Relaxed structures from a DFT study of a free-standing (100) film of 8 cation layers cut from cubic (fluorite, Fm-3m) CeO2; bare

They can include metastable forms, forms that only their symmetry keeps from distorting, and reference structures, such as a clean host or a free molecule. Many lattices were held, and may come from another functional. Learned potentials proposed many of the starting structures, and made any amorphous part.

A film (16 Ce and 32 O atoms), relaxed in r2SCAN+rVV10:
48
Lattice="5.4268 0 0 0 5.4268 0 0 0 35.1" pbc="T T F"
O 1.364 1.358 6.99
O 4.077 4.071 6.99
Ce 0.009 0.003 8.008
Ce 2.722 2.716 8.008
O 4.08 1.36 9.152
O 1.366 4.074 9.152
O 1.366 1.361 9.585
O 4.08 4.074 9.585
Ce 2.722 0.003 10.755
Ce 0.009 2.717 10.755
O 4.079 1.36 12.016
O 1.365 4.073 12.016
O 1.365 1.36 12.213
O 4.079 4.073 12.213
Ce 0.008 0.003 13.477
Ce 2.722 2.716 13.477
O 4.078 1.359 14.783
O 1.365 4.073 14.783
O 1.364 1.359 14.887
O 4.078 4.073 14.887
Ce 2.721 0.003 16.193
Ce 0.007 2.716 16.193
O 4.077 1.36 17.511
O 1.364 4.073 17.511
O 1.364 1.36 17.59
O 4.077 4.073 17.59
Ce 0.007 0.003 18.907
Ce 2.72 2.716 18.907
O 4.077 1.36 20.213
O 1.363 4.073 20.213
O 1.363 1.36 20.318
O 4.077 4.073 20.318
Ce 2.72 0.004 21.623
Ce 0.007 2.717 21.623
O 4.077 1.361 22.887
O 1.364 4.074 22.887
O 1.364 1.361 23.085
O 4.077 4.075 23.085
Ce 0.008 0.005 24.345
Ce 2.721 2.719 24.345
O 4.079 1.363 25.515
O 1.366 4.077 25.515
O 1.366 1.363 25.948
O 4.08 4.077 25.948
Ce 2.724 0.007 27.092
Ce 0.01 2.721 27.092
O 4.079 1.361 28.11
O 1.366 4.074 28.11

A film (16 Ce and 32 O atoms), relaxed in r2SCAN+rVV10:
48
Lattice="5.4268 0 0 0 5.4268 0 0 0 35" pbc="T T F"
O 4.699 1.98 7.011
O 3.434 4.693 7.01
Ce 5.205 0.151 7.955
Ce 2.926 2.865 7.954
O 1.292 1.35 9.188
O 1.411 4.064 9.181
O 3.974 1.377 9.397
O 4.156 4.09 9.399
Ce 2.662 0.002 10.648
Ce 0.041 2.715 10.648
O 1.363 1.361 11.983
O 4.078 1.353 12.034
O 1.342 4.074 11.973
O 4.054 4.067 12.041
Ce 5.405 0 13.366
Ce 2.727 2.714 13.366
O 1.352 1.356 14.72
O 4.065 1.357 14.725
O 1.354 4.07 14.7
O 4.068 4.07 14.742
Ce 2.707 0 16.078
Ce 0 2.713 16.078
O 4.067 1.356 17.418
O 1.353 4.07 17.411
O 1.354 1.356 17.452
O 4.067 4.069 17.458
Ce 2.712 2.712 18.791
Ce 5.422 5.426 18.791
O 4.066 1.355 20.106
O 1.353 4.069 20.103
O 1.353 1.355 20.191
O 4.066 4.069 20.193
Ce 5.422 2.711 21.505
Ce 2.708 5.425 21.505
O 4.065 1.354 22.771
O 1.351 4.067 22.77
O 1.351 1.354 22.963
O 4.065 4.067 22.964
Ce 2.708 2.711 24.226
Ce 5.421 5.425 24.226
O 4.065 1.356 25.397
O 1.352 4.069 25.396
O 1.352 1.356 25.828
O 4.065 4.069 25.828
Ce 2.709 0 26.972
Ce 5.423 2.713 26.972
O 4.061 1.35 27.99
O 1.347 4.064 27.99
